Li2Hg2PSb (R3m)

Li2Hg2PSb was modelled from Li2Cd2PSb (R3m; itself a constructed crystal) by replacing Cd by Hg.

How was it computed?
Structure relaxed by PBEsol in our DFT code. Relaxed separately: the hybrid HSE06 (our DFT code), the machine-learned potential SevenNet-0 and r2SCAN (our DFT code).

Computing times, on virtual CPUs of a shared AMD EPYC server
Method | k-points | One run
PBEsol (our DFT code) | 10×10×10 | 59 s on 1 CPU
r2SCAN (our DFT code) | 10×10×10 | 53 s on 1 CPU
TM (VASP) | 10×10×10 | not given
HSE06 (our DFT code) | 10×10×10 | 60 s on 16 CPUs
HSE06 (VASP) | 10×10×10 | not given
SevenNet-0 | n/a | under 1 s on 1 CPU
One run is the wall time to compute the 6-atom cell from scratch, at fixed geometry with those k-points, plus any analysis of its bands, orbitals and charges, which differs between methods. HSE06 (VASP) takes its exact exchange from every second k-point along each axis.

The formation energy's elemental references include orthorhombic P. HSE06 tends to make a metal's bands too wide and its moments too large, so a GGA is often nearer to measurement. The density of states is a broadened average over interpolated bands, and can be 20% or more from the value at the Fermi level itself.

What does the calculation predict?
Property | PBEsol | HSE06 | SevenNet-0 | r2SCAN
Formation energy (eV/atom) | −0.290 | −0.324 | −0.261 | −0.309
Volume per atom (Å³) | 21.40 | 21.84 | 22.78 | 22.00
Bulk modulus (GPa) | 49 | n/a | 38 | 48
Density of states at E_F (states/eV per atom) | 0.10 | 0.03 | n/a | 0.06
Shear modulus (GPa) | 23 | n/a | 10 | 24
Debye temperature from elasticity (K) | 212 | n/a | 146 | 216
Highest phonon at Γ (cm⁻¹) | 301 | n/a | 283 | 294

It has no band gap in PBEsol. It has none in HSE06 either.

What is known of its stability?
At 0 K, PBEsol finds no imaginary vibration at the zone centre.

Where are the atoms?
data_Li2Hg2PSb
_symmetry_space_group_name_H-M 'R3m'
_symmetry_Int_Tables_number 160
_cell_length_a 4.49
_cell_length_b 4.49
_cell_length_c 22.069
_cell_angle_alpha 90
_cell_angle_beta 90
_cell_angle_gamma 120
loop_
_atom_site_label
_atom_site_fract_x
_atom_site_fract_y
_atom_site_fract_z
Li1 0 0 0.998
Li2 0 0 0.5141
P1 0 0 0.8822
Hg1 0 0 0.7648
Hg2 0 0 0.2518
Sb1 0 0 0.3824